Relaxed structures from a DFT study of HBr adsorbed on TiN(111), with a full layer of NH in the places of the next N

They can include metastable forms and reference structures, such as a clean host or a free molecule. Learned potentials proposed many of the starting structures, and made any amorphous part.

A slab (BrH13N48O12Ti48), relaxed in r2SCAN+rVV10 with the first 48 atoms held:
122
Lattice="10.3475 0 0 -5.1737 8.9612 0 0 0 27" pbc="T T F"
O 1.725 0 5
O 6.898 0 5
O -0.862 1.494 5
O 4.311 1.494 5
O 1.725 2.987 5
O 6.898 2.987 5
O -0.862 4.481 5
O 4.311 4.481 5
O -3.449 5.974 5
O 1.725 5.974 5
O -0.862 7.468 5
O 4.311 7.468 5
Ti 3.449 0 5.95
Ti 8.623 0 5.95
Ti 0.862 1.494 5.95
Ti 6.036 1.494 5.95
Ti -1.725 2.987 5.95
Ti 3.449 2.987 5.95
Ti 0.862 4.481 5.95
Ti 6.036 4.481 5.95
Ti -1.725 5.974 5.95
Ti 3.449 5.974 5.95
Ti -4.311 7.468 5.95
Ti 0.862 7.468 5.95
N 0 0 7.17
N 5.174 0 7.17
N 2.587 1.494 7.17
N 7.761 1.494 7.17
N 0 2.987 7.17
N 5.174 2.987 7.17
N -2.587 4.481 7.17
N 2.587 4.481 7.17
N 0 5.974 7.17
N 5.174 5.974 7.17
N -2.587 7.468 7.17
N 2.587 7.468 7.17
Ti 1.725 0 8.389
Ti 6.898 0 8.389
Ti -0.862 1.494 8.389
Ti 4.311 1.494 8.389
Ti 1.725 2.987 8.389
Ti 6.898 2.987 8.389
Ti -0.862 4.481 8.389
Ti 4.311 4.481 8.389
Ti -3.449 5.974 8.389
Ti 1.725 5.974 8.389
Ti -0.862 7.468 8.389
Ti 4.311 7.468 8.389
N 3.457 0 9.61
N 8.622 0 9.612
N 0.862 1.494 9.61
N 6.038 1.496 9.61
N -1.728 2.992 9.611
N 3.45 2.988 9.61
N 0.861 4.479 9.614
N 6.035 4.484 9.613
N -1.724 5.974 9.61
N 3.447 5.97 9.61
N -4.313 7.468 9.61
N 0.864 7.466 9.61
Ti -0.001 0.002 10.827
Ti 5.195 0.001 10.836
Ti 2.586 1.494 10.826
Ti 7.764 1.502 10.836
Ti -0.006 2.98 10.838
Ti 5.175 2.99 10.829
Ti -2.589 4.488 10.842
Ti 2.585 4.476 10.841
Ti 0.001 5.973 10.83
Ti 5.166 5.985 10.84
Ti -2.588 7.469 10.826
Ti 2.592 7.461 10.837
N 1.713 0 12.041
N 4.312 1.497 12.043
N -0.861 7.465 12.044
N 6.909 0.001 12.055
N -0.859 1.494 12.054
N 1.723 2.99 12.05
N 6.898 2.986 12.058
N -0.864 4.483 12.056
N 4.31 4.479 12.056
N 1.724 5.976 12.057
N 6.897 5.973 12.051
N 4.315 7.469 12.055
Ti 8.579 0.002 13.217
Ti 3.448 0.005 13.261
Ti 0.88 1.536 13.267
Ti 6.036 1.496 13.301
Ti -1.724 2.992 13.304
Ti 3.445 2.979 13.302
Ti 0.857 4.493 13.295
Ti 6.031 4.477 13.295
Ti -1.73 5.992 13.304
Ti 3.449 5.977 13.304
Ti 6.052 7.434 13.266
Ti 0.861 7.473 13.3
N 5.166 0.001 14.348
N 2.587 1.492 14.323
N -2.587 7.47 14.323
N 7.772 1.484 14.356
N -0.001 2.992 14.355
N 5.172 2.98 14.36
N 2.585 4.481 14.356
N 7.758 4.481 14.356
N -0.002 5.982 14.361
N 5.173 5.97 14.355
N 2.598 7.479 14.357
N 0.109 0.001 14.547
H 4.451 8.958 15.146
H 0.828 0.001 15.314
H 2.554 1.32 15.345
H -2.622 7.634 15.346
H 7.718 1.481 15.37
H 0.043 2.909 15.367
H 5.133 2.96 15.375
H 2.58 4.433 15.37
H -2.593 4.511 15.371
H -0.04 5.987 15.376
H 5.215 6.037 15.368
H 2.541 7.467 15.371
H -0.149 8.956 15.357
Br 2.079 0.002 17.185

A slab (BrH13N48O12Ti48), relaxed in r2SCAN+rVV10 with the first 48 atoms held:
122
Lattice="10.3475 0 0 -5.1737 8.9612 0 0 0 27" pbc="T T F"
O 1.725 0 5
O 6.898 0 5
O -0.862 1.494 5
O 4.311 1.494 5
O 1.725 2.987 5
O 6.898 2.987 5
O -0.862 4.481 5
O 4.311 4.481 5
O -3.449 5.974 5
O 1.725 5.974 5
O -0.862 7.468 5
O 4.311 7.468 5
Ti 3.449 0 5.95
Ti 8.623 0 5.95
Ti 0.862 1.494 5.95
Ti 6.036 1.494 5.95
Ti -1.725 2.987 5.95
Ti 3.449 2.987 5.95
Ti 0.862 4.481 5.95
Ti 6.036 4.481 5.95
Ti -1.725 5.974 5.95
Ti 3.449 5.974 5.95
Ti -4.311 7.468 5.95
Ti 0.862 7.468 5.95
N 0 0 7.17
N 5.174 0 7.17
N 2.587 1.494 7.17
N 7.761 1.494 7.17
N 0 2.987 7.17
N 5.174 2.987 7.17
N -2.587 4.481 7.17
N 2.587 4.481 7.17
N 0 5.974 7.17
N 5.174 5.974 7.17
N -2.587 7.468 7.17
N 2.587 7.468 7.17
Ti 1.725 0 8.389
Ti 6.898 0 8.389
Ti -0.862 1.494 8.389
Ti 4.311 1.494 8.389
Ti 1.725 2.987 8.389
Ti 6.898 2.987 8.389
Ti -0.862 4.481 8.389
Ti 4.311 4.481 8.389
Ti -3.449 5.974 8.389
Ti 1.725 5.974 8.389
Ti -0.862 7.468 8.389
Ti 4.311 7.468 8.389
N 3.45 0.001 9.609
N 8.628 0 9.611
N 0.865 1.493 9.613
N 6.037 1.495 9.612
N -1.722 2.985 9.61
N 3.447 2.992 9.611
N 0.863 4.48 9.61
N 6.033 4.481 9.61
N -1.728 5.968 9.61
N 3.447 5.977 9.613
N -4.312 7.468 9.61
N 0.863 7.469 9.609
Ti 0.008 -0.001 10.842
Ti 5.176 0.003 10.826
Ti 2.599 1.495 10.84
Ti 7.767 1.487 10.835
Ti 0.002 2.987 10.83
Ti 5.165 2.989 10.836
Ti 2.582 4.487 10.842
Ti 7.752 4.465 10.835
Ti 0 5.978 10.827
Ti 5.172 5.976 10.83
Ti -2.584 7.469 10.827
Ti 2.582 7.479 10.84
N -0.861 4.479 12.044
N 6.896 5.974 12.044
N -0.856 7.479 12.041
N 1.724 0.003 12.051
N -0.863 1.495 12.057
N 4.311 1.492 12.054
N 1.724 2.99 12.056
N 6.894 2.979 12.053
N 4.313 4.48 12.058
N 1.727 5.975 12.051
N 4.314 7.468 12.056
N 1.724 8.96 12.054
Ti 6.061 1.538 13.216
Ti 3.411 0.007 13.265
Ti 8.626 0.005 13.304
Ti 0.862 1.507 13.295
Ti -1.721 2.995 13.3
Ti 3.452 2.993 13.305
Ti 0.857 4.497 13.304
Ti 6.041 4.488 13.299
Ti -1.72 5.981 13.261
Ti 3.462 5.981 13.296
Ti 0.888 7.438 13.266
Ti -4.294 7.472 13.304
N -2.583 4.487 14.349
N -0.002 5.974 14.324
N -2.586 7.466 14.324
N 0 0.004 14.356
N 2.584 1.497 14.354
N 7.746 1.49 14.356
N -0.005 2.993 14.361
N 5.179 2.972 14.356
N 2.59 4.483 14.356
N 5.182 5.973 14.361
N 2.592 7.467 14.354
N -0.055 8.863 14.548
H 5.541 0.624 15.141
H -0.138 6.082 15.346
H -2.425 7.402 15.346
H -0.416 8.245 15.317
H 2.622 1.411 15.366
H 7.773 1.528 15.371
H -0.004 3.02 15.376
H 5.198 3.014 15.371
H 2.551 4.495 15.371
H -2.521 4.596 15.359
H 5.205 5.987 15.376
H 2.499 7.458 15.366
H -5.144 8.937 15.371
Br -1.045 7.16 17.187

A slab (BrH13N48O12Ti48), relaxed in r2SCAN+rVV10 with the first 48 atoms held:
122
Lattice="10.3475 0 0 -5.1737 8.9612 0 0 0 27" pbc="T T F"
O 1.725 0 5
O 6.898 0 5
O -0.862 1.494 5
O 4.311 1.494 5
O 1.725 2.987 5
O 6.898 2.987 5
O -0.862 4.481 5
O 4.311 4.481 5
O -3.449 5.974 5
O 1.725 5.974 5
O -0.862 7.468 5
O 4.311 7.468 5
Ti 3.449 0 5.95
Ti 8.623 0 5.95
Ti 0.862 1.494 5.95
Ti 6.036 1.494 5.95
Ti -1.725 2.987 5.95
Ti 3.449 2.987 5.95
Ti 0.862 4.481 5.95
Ti 6.036 4.481 5.95
Ti -1.725 5.974 5.95
Ti 3.449 5.974 5.95
Ti -4.311 7.468 5.95
Ti 0.862 7.468 5.95
N 0 0 7.17
N 5.174 0 7.17
N 2.587 1.494 7.17
N 7.761 1.494 7.17
N 0 2.987 7.17
N 5.174 2.987 7.17
N -2.587 4.481 7.17
N 2.587 4.481 7.17
N 0 5.974 7.17
N 5.174 5.974 7.17
N -2.587 7.468 7.17
N 2.587 7.468 7.17
Ti 1.725 0 8.389
Ti 6.898 0 8.389
Ti -0.862 1.494 8.389
Ti 4.311 1.494 8.389
Ti 1.725 2.987 8.389
Ti 6.898 2.987 8.389
Ti -0.862 4.481 8.389
Ti 4.311 4.481 8.389
Ti -3.449 5.974 8.389
Ti 1.725 5.974 8.389
Ti -0.862 7.468 8.389
Ti 4.311 7.468 8.389
N 3.448 -0.001 9.612
N 8.624 0 9.611
N 0.862 1.492 9.612
N 6.036 1.494 9.61
N -1.725 2.988 9.609
N 3.449 2.987 9.61
N 0.862 4.481 9.61
N 6.036 4.482 9.611
N -1.725 5.975 9.611
N 3.45 5.975 9.611
N -4.311 7.468 9.612
N 0.863 7.468 9.61
Ti 5.177 0 10.832
Ti 2.588 1.495 10.836
Ti 7.761 1.497 10.832
Ti -0.002 2.99 10.831
Ti 5.171 2.986 10.831
Ti -2.587 4.481 10.837
Ti 2.587 4.478 10.831
Ti 0.003 5.976 10.832
Ti 5.176 5.978 10.84
Ti -2.59 7.468 10.84
Ti 2.588 7.468 10.837
Ti -5.172 8.959 10.84
N -0.864 1.496 12.048
N 6.899 2.986 12.049
N 4.31 4.479 12.047
N 1.723 5.975 12.049
N -0.86 7.468 12.048
N 6.897 0 12.05
N 4.312 1.496 12.05
N 1.726 2.989 12.05
N -0.862 4.48 12.05
N -3.451 5.978 12.058
N 4.316 7.468 12.058
N -3.452 8.956 12.058
Ti 3.449 0.009 13.276
Ti 8.62 0 13.278
Ti 0.87 1.498 13.276
Ti 6.038 1.498 13.281
Ti -1.718 2.986 13.292
Ti 3.455 2.997 13.292
Ti 0.865 4.485 13.281
Ti 6.046 4.482 13.272
Ti -1.724 5.972 13.278
Ti 3.445 5.984 13.273
Ti -4.311 7.469 13.325
Ti 0.857 7.473 13.291
N -0.004 0.008 14.362
N 5.171 0.001 14.355
N 2.589 1.498 14.352
N 7.763 1.492 14.355
N 0.003 2.985 14.355
N 5.176 2.993 14.356
N -2.584 4.477 14.351
N 2.591 4.485 14.356
N -0.002 5.975 14.355
N 5.17 5.968 14.37
N -2.578 7.469 14.361
N 2.582 7.469 14.351
H 5.036 5.729 15.347
H 5.166 0 15.37
H -0.076 0.142 15.365
H 2.573 1.472 15.366
H 7.749 1.481 15.37
H 0.004 2.981 15.37
H 5.179 2.97 15.37
H 2.569 4.476 15.37
H 7.746 4.485 15.366
H -0.006 5.958 15.37
H -2.439 7.47 15.366
H 2.597 7.457 15.366
H 5.92 7.308 16.022
Br 5.984 7.401 17.471

A slab (BrH13N48O12Ti48), relaxed in r2SCAN+rVV10 with the first 48 atoms held:
122
Lattice="10.3475 0 0 -5.1737 8.9612 0 0 0 27" pbc="T T F"
O 1.725 0 5
O 6.898 0 5
O -0.862 1.494 5
O 4.311 1.494 5
O 1.725 2.987 5
O 6.898 2.987 5
O -0.862 4.481 5
O 4.311 4.481 5
O -3.449 5.974 5
O 1.725 5.974 5
O -0.862 7.468 5
O 4.311 7.468 5
Ti 3.449 0 5.95
Ti 8.623 0 5.95
Ti 0.862 1.494 5.95
Ti 6.036 1.494 5.95
Ti -1.725 2.987 5.95
Ti 3.449 2.987 5.95
Ti 0.862 4.481 5.95
Ti 6.036 4.481 5.95
Ti -1.725 5.974 5.95
Ti 3.449 5.974 5.95
Ti -4.311 7.468 5.95
Ti 0.862 7.468 5.95
N 0 0 7.17
N 5.174 0 7.17
N 2.587 1.494 7.17
N 7.761 1.494 7.17
N 0 2.987 7.17
N 5.174 2.987 7.17
N -2.587 4.481 7.17
N 2.587 4.481 7.17
N 0 5.974 7.17
N 5.174 5.974 7.17
N -2.587 7.468 7.17
N 2.587 7.468 7.17
Ti 1.725 0 8.389
Ti 6.898 0 8.389
Ti -0.862 1.494 8.389
Ti 4.311 1.494 8.389
Ti 1.725 2.987 8.389
Ti 6.898 2.987 8.389
Ti -0.862 4.481 8.389
Ti 4.311 4.481 8.389
Ti -3.449 5.974 8.389
Ti 1.725 5.974 8.389
Ti -0.862 7.468 8.389
Ti 4.311 7.468 8.389
N 3.45 0.002 9.611
N 8.624 0 9.61
N 0.861 1.502 9.607
N 6.036 1.491 9.613
N 3.448 2.989 9.612
N 8.622 2.987 9.612
N 0.861 4.484 9.613
N 6.035 4.473 9.609
N -1.724 5.973 9.611
N 3.45 5.975 9.61
N -4.309 7.468 9.607
N 0.868 7.468 9.615
Ti 0.01 0.01 10.824
Ti 2.582 1.495 10.835
Ti 7.761 1.488 10.829
Ti -0.005 2.997 10.841
Ti 5.168 2.977 10.842
Ti 2.587 4.487 10.829
Ti 7.757 4.482 10.84
Ti -0.002 5.98 10.843
Ti 5.185 5.967 10.824
Ti -2.58 7.468 10.824
Ti 2.597 7.469 10.839
Ti -0.002 8.956 10.839
N 1.726 0.005 12.041
N -3.444 5.975 12.046
N 4.323 7.47 12.041
N 4.307 1.494 12.053
N 9.482 1.493 12.052
N 1.723 2.986 12.054
N 6.895 2.988 12.054
N -0.863 4.477 12.054
N 4.31 4.482 12.052
N 1.726 5.976 12.057
N -0.867 7.467 12.061
N 1.724 8.96 12.057
Ti 3.451 0.05 13.242
Ti 5.996 7.477 13.211
Ti 8.629 0.012 13.304
Ti 0.85 1.488 13.304
Ti 6.036 1.501 13.289
Ti 3.441 2.99 13.3
Ti 8.614 2.994 13.297
Ti 0.861 4.484 13.292
Ti 6.024 4.498 13.305
Ti -1.72 5.936 13.263
Ti 3.454 5.972 13.3
Ti 0.867 7.473 13.308
N 5.178 5.987 14.322
N 5.175 8.953 14.328
N 2.579 1.493 14.355
N 7.753 1.493 14.358
N -0.005 2.988 14.354
N 5.169 2.987 14.354
N 2.584 4.483 14.357
N 7.752 4.475 14.356
N -0.005 5.974 14.356
N 2.594 7.469 14.359
N -0.016 8.958 14.36
N -2.547 7.432 14.53
H -1.73 7.663 15.099
H 5.217 6.172 15.344
H -3.255 7.338 15.296
H 5.24 8.746 15.342
H 5.211 0.074 15.372
H 2.541 1.419 15.368
H 7.782 1.471 15.373
H -0.003 2.943 15.369
H 5.171 3.019 15.369
H 2.607 4.495 15.373
H 7.711 4.547 15.369
H -0.006 5.93 15.371
H 2.692 7.457 15.372
Br 5.778 7.407 17.182

A slab (BrH13N48O12Ti48), relaxed in rev-vdW-DF2 with the first 48 atoms held:
122
Lattice="10.362 0 0 -5.181 8.9737 0 0 0 27.0378" pbc="T T F"
O 1.727 0 5.007
O 6.908 0 5.007
O -0.863 1.496 5.007
O 4.317 1.496 5.007
O 1.727 2.991 5.007
O 6.908 2.991 5.007
O -0.863 4.487 5.007
O 4.317 4.487 5.007
O -3.454 5.982 5.007
O 1.727 5.982 5.007
O -0.863 7.479 5.007
O 4.317 7.479 5.007
Ti 3.454 0 5.958
Ti 8.635 0 5.958
Ti 0.863 1.496 5.958
Ti 6.045 1.496 5.958
Ti -1.727 2.991 5.958
Ti 3.454 2.991 5.958
Ti 0.863 4.487 5.958
Ti 6.045 4.487 5.958
Ti -1.727 5.982 5.958
Ti 3.454 5.982 5.958
Ti -4.317 7.479 5.958
Ti 0.863 7.479 5.958
N 0 0 7.18
N 5.181 0 7.18
N 2.591 1.496 7.18
N 7.772 1.496 7.18
N 0 2.991 7.18
N 5.181 2.991 7.18
N -2.591 4.487 7.18
N 2.591 4.487 7.18
N 0 5.982 7.18
N 5.181 5.982 7.18
N -2.591 7.479 7.18
N 2.591 7.479 7.18
Ti 1.727 0 8.401
Ti 6.908 0 8.401
Ti -0.863 1.496 8.401
Ti 4.317 1.496 8.401
Ti 1.727 2.991 8.401
Ti 6.908 2.991 8.401
Ti -0.863 4.487 8.401
Ti 4.317 4.487 8.401
Ti -3.454 5.982 8.401
Ti 1.727 5.982 8.401
Ti -0.863 7.479 8.401
Ti 4.317 7.479 8.401
N 8.633 0.003 9.626
N 0.863 1.496 9.623
N 6.045 1.497 9.622
N -1.722 2.991 9.624
N 3.455 2.993 9.622
N 0.866 4.487 9.626
N 6.045 4.489 9.625
N -1.725 5.98 9.623
N 3.451 5.987 9.624
N 0.864 7.478 9.623
N 6.042 7.479 9.623
N -1.73 8.968 9.623
Ti -0.002 0.002 10.846
Ti 5.182 0.003 10.843
Ti 2.593 1.498 10.842
Ti 5.184 2.995 10.844
Ti 0.002 5.982 10.847
Ti 7.768 1.507 10.855
Ti 0.007 2.992 10.857
Ti -2.583 4.481 10.85
Ti 2.602 4.489 10.855
Ti 5.172 5.986 10.85
Ti -2.599 7.463 10.85
Ti 2.587 7.485 10.857
N 1.724 0.001 12.059
N 6.911 0.001 12.067
N -0.861 1.497 12.072
N 4.324 1.508 12.057
N 1.727 2.995 12.067
N 6.907 2.99 12.071
N -0.864 4.489 12.073
N 4.317 4.486 12.071
N 1.726 5.986 12.072
N 6.903 5.974 12.069
N -0.862 7.476 12.059
N 4.319 7.478 12.073
Ti 6.07 4.532 13.236
Ti 3.458 0.006 13.27
Ti 8.646 0.006 13.31
Ti 0.88 1.499 13.318
Ti 6.067 1.465 13.283
Ti -1.725 2.996 13.318
Ti 3.416 2.996 13.283
Ti 0.863 4.5 13.31
Ti -1.722 5.992 13.313
Ti 3.457 5.987 13.318
Ti -4.312 7.487 13.313
Ti 0.858 7.495 13.318
N 2.591 1.494 14.35
N 5.178 0 14.35
N 7.776 1.495 14.38
N 0 2.995 14.382
N 2.587 4.49 14.38
N 7.756 4.484 14.383
N -0.005 5.989 14.387
N 5.187 5.968 14.382
N -2.586 7.486 14.374
N 2.594 7.48 14.382
N -5.173 8.973 14.387
N 5.123 2.889 14.577
H 5.555 3.624 15.164
H 0.03 0.013 15.411
H 5.04 0.104 15.383
H 2.75 1.426 15.383
H 7.689 1.486 15.402
H 4.762 2.272 15.361
H 0.029 2.968 15.406
H 2.624 4.411 15.402
H -2.574 4.527 15.406
H -0.003 6.016 15.412
H 5.207 6.015 15.406
H 2.556 7.492 15.406
H -2.523 7.595 15.393
Br 4.123 1.164 17.222

A slab (BrH13N48O12Ti48), relaxed in vdW-DF2 with the first 48 atoms held:
122
Lattice="10.6041 0 0 -5.3021 9.1834 0 0 0 27.6696" pbc="T T F"
O 1.768 0 5.124
O 7.069 0 5.124
O -0.883 1.531 5.124
O 4.418 1.531 5.124
O 1.768 3.061 5.124
O 7.069 3.061 5.124
O -0.883 4.592 5.124
O 4.418 4.592 5.124
O -3.535 6.122 5.124
O 1.768 6.122 5.124
O -0.883 7.653 5.124
O 4.418 7.653 5.124
Ti 3.534 0 6.098
Ti 8.837 0 6.098
Ti 0.883 1.531 6.098
Ti 6.186 1.531 6.098
Ti -1.768 3.061 6.098
Ti 3.534 3.061 6.098
Ti 0.883 4.592 6.098
Ti 6.186 4.592 6.098
Ti -1.768 6.122 6.098
Ti 3.534 6.122 6.098
Ti -4.418 7.653 6.098
Ti 0.883 7.653 6.098
N 0 0 7.348
N 5.302 0 7.348
N 2.651 1.531 7.348
N 7.953 1.531 7.348
N 0 3.061 7.348
N 5.302 3.061 7.348
N -2.651 4.592 7.348
N 2.651 4.592 7.348
N 0 6.122 7.348
N 5.302 6.122 7.348
N -2.651 7.653 7.348
N 2.651 7.653 7.348
Ti 1.768 0 8.597
Ti 7.069 0 8.597
Ti -0.883 1.531 8.597
Ti 4.418 1.531 8.597
Ti 1.768 3.061 8.597
Ti 7.069 3.061 8.597
Ti -0.883 4.592 8.597
Ti 4.418 4.592 8.597
Ti -3.535 6.122 8.597
Ti 1.768 6.122 8.597
Ti -0.883 7.653 8.597
Ti 4.418 7.653 8.597
N 3.535 0.001 9.849
N 8.837 0.001 9.847
N 0.885 1.531 9.848
N 6.185 1.531 9.849
N -1.767 3.061 9.847
N 3.535 3.061 9.849
N 0.884 4.592 9.847
N 6.186 4.591 9.848
N -1.767 6.123 9.847
N 3.535 6.122 9.847
N -4.417 7.654 9.847
N 0.884 7.654 9.847
Ti 0 0.001 11.099
Ti 5.301 0.004 11.109
Ti 2.655 1.532 11.109
Ti 7.957 1.532 11.104
Ti 0.001 3.064 11.099
Ti 5.302 3.06 11.109
Ti -2.649 4.594 11.099
Ti 2.65 4.596 11.104
Ti 0 6.122 11.099
Ti 5.303 6.125 11.099
Ti -2.652 7.652 11.104
Ti 2.653 7.655 11.099
N 7.071 0.002 12.345
N -0.884 1.531 12.344
N 1.768 3.064 12.345
N 7.071 3.06 12.345
N -0.883 4.592 12.345
N 4.417 4.593 12.345
N -3.534 6.124 12.344
N 1.768 6.122 12.344
N -0.885 7.653 12.345
N 4.419 7.654 12.345
N -3.534 9.182 12.345
N 4.419 1.531 12.359
Ti 3.538 0.006 13.629
Ti 8.834 0.001 13.616
Ti 0.875 1.534 13.598
Ti 6.186 1.535 13.628
Ti -1.771 3.067 13.616
Ti 3.538 3.063 13.627
Ti 0.886 4.59 13.616
Ti 6.194 4.605 13.598
Ti -1.761 6.129 13.616
Ti 3.541 6.122 13.616
Ti 0.891 7.646 13.597
Ti -4.415 7.662 13.616
N 0 0.003 14.692
N 2.644 1.532 14.696
N 7.952 1.531 14.699
N 0 3.06 14.692
N 5.307 3.07 14.695
N -2.651 4.594 14.692
N 2.652 4.592 14.699
N 0.003 6.123 14.692
N 5.304 6.123 14.692
N -2.65 7.654 14.699
N 2.65 7.652 14.692
N 0.004 9.177 14.697
H 10.598 0.002 15.711
H 2.511 1.531 15.706
H 7.956 1.527 15.719
H -0.006 3.052 15.711
H 5.369 3.182 15.706
H 2.647 4.592 15.719
H 7.949 4.594 15.711
H 0.005 6.118 15.711
H 5.306 6.12 15.711
H -2.656 7.645 15.719
H 2.646 7.643 15.711
H 0.074 9.052 15.705
H 4.433 1.513 16.649
Br 4.436 1.535 18.098

A slab (BrH13N48O12Ti48), relaxed in rev-vdW-DF2 with the first 48 atoms held:
122
Lattice="10.362 0 0 -5.181 8.9737 0 0 0 27.0378" pbc="T T F"
O 1.727 0 5.007
O 6.908 0 5.007
O -0.863 1.496 5.007
O 4.317 1.496 5.007
O 1.727 2.991 5.007
O 6.908 2.991 5.007
O -0.863 4.487 5.007
O 4.317 4.487 5.007
O -3.454 5.982 5.007
O 1.727 5.982 5.007
O -0.863 7.479 5.007
O 4.317 7.479 5.007
Ti 3.454 0 5.958
Ti 8.635 0 5.958
Ti 0.863 1.496 5.958
Ti 6.045 1.496 5.958
Ti -1.727 2.991 5.958
Ti 3.454 2.991 5.958
Ti 0.863 4.487 5.958
Ti 6.045 4.487 5.958
Ti -1.727 5.982 5.958
Ti 3.454 5.982 5.958
Ti -4.317 7.479 5.958
Ti 0.863 7.479 5.958
N 0 0 7.18
N 5.181 0 7.18
N 2.591 1.496 7.18
N 7.772 1.496 7.18
N 0 2.991 7.18
N 5.181 2.991 7.18
N -2.591 4.487 7.18
N 2.591 4.487 7.18
N 0 5.982 7.18
N 5.181 5.982 7.18
N -2.591 7.479 7.18
N 2.591 7.479 7.18
Ti 1.727 0 8.401
Ti 6.908 0 8.401
Ti -0.863 1.496 8.401
Ti 4.317 1.496 8.401
Ti 1.727 2.991 8.401
Ti 6.908 2.991 8.401
Ti -0.863 4.487 8.401
Ti 4.317 4.487 8.401
Ti -3.454 5.982 8.401
Ti 1.727 5.982 8.401
Ti -0.863 7.479 8.401
Ti 4.317 7.479 8.401
N 3.462 0 9.623
N 8.634 0.001 9.625
N 0.863 1.496 9.623
N 6.046 1.498 9.623
N -1.729 2.996 9.625
N 3.455 2.993 9.623
N 0.863 4.485 9.627
N 6.044 4.49 9.626
N -1.726 5.982 9.623
N 3.452 5.979 9.624
N -4.319 7.479 9.623
N 0.866 7.476 9.623
Ti -0.002 0.002 10.845
Ti 2.59 1.496 10.842
Ti 5.183 2.994 10.846
Ti 0.002 5.982 10.846
Ti -2.591 7.479 10.842
Ti 5.202 0.001 10.851
Ti 7.775 1.505 10.851
Ti -0.006 2.985 10.854
Ti -2.592 4.494 10.857
Ti 2.589 4.483 10.857
Ti 5.174 5.993 10.855
Ti 2.595 7.471 10.851
N 1.715 0.001 12.057
N 6.92 0.001 12.07
N -0.86 1.496 12.071
N 4.319 1.499 12.059
N 1.726 2.994 12.066
N 6.908 2.99 12.073
N -0.865 4.489 12.072
N 4.316 4.486 12.072
N 1.727 5.984 12.073
N 6.906 5.981 12.067
N -0.862 7.476 12.059
N 4.321 7.48 12.071
Ti 8.589 0.001 13.236
Ti 3.452 0.004 13.269
Ti 0.883 1.536 13.285
Ti 6.041 1.497 13.314
Ti -1.726 2.994 13.317
Ti 3.449 2.983 13.316
Ti 0.859 4.498 13.31
Ti 6.04 4.483 13.31
Ti -1.733 5.999 13.318
Ti 3.454 5.986 13.317
Ti 6.062 7.444 13.284
Ti 0.859 7.483 13.313
N 2.592 1.495 14.349
N -2.59 7.48 14.349
N 5.173 0.001 14.374
N 7.783 1.484 14.383
N -0.001 2.997 14.381
N 5.179 2.983 14.386
N 2.589 4.489 14.383
N 7.77 4.486 14.382
N -0.002 5.991 14.387
N 5.181 5.978 14.381
N 2.602 7.49 14.383
N 0.117 0.001 14.578
H 9.63 0.001 15.168
H 2.568 1.322 15.382
H 7.722 1.484 15.406
H 0.04 2.922 15.403
H 5.142 2.966 15.41
H 2.586 4.443 15.406
H -2.594 4.517 15.406
H -0.038 5.997 15.411
H 5.22 6.04 15.404
H 2.539 7.479 15.406
H -2.616 7.645 15.383
H -4.346 8.972 15.359
H -0.148 8.969 15.391
Br -3.054 8.972 17.224
